Relaxed crystal structures

CaGeSe2 (Pm), relaxed in r2SCAN:
{"group": "Pm", "cell": {"a": 4.228, "b": 4.071, "c": 5.916, "beta": 91.18}, "sites": [["Ca", "1a", 0, 0, 0], ["Ge", "1b", 0.4433, 0.5, 0.5379], ["Se", "1a", 0.0432, 0, 0.5044], ["Se", "1b", 0.4952, 0.5, 0.9741]]}

Ge3AsP2 (C2/m), relaxed in r2SCAN+rVV10:
{"group": "C2/m", "cell": {"a": 15.736, "b": 3.679, "c": 9.443, "beta": 103.3}, "sites": [["Ge", "4i", 0.0687, 0, 0.0932], ["Ge", "4i", 0.2579, 0, 0.7127], ["Ge", "4i", 0.3699, 0, 0.57], ["As", "4i", 0.0317, 0, 0.3357], ["P", "4i", 0.3379, 0, 0.3155], ["P", "4i", 0.3456, 0, 0.9488]]}
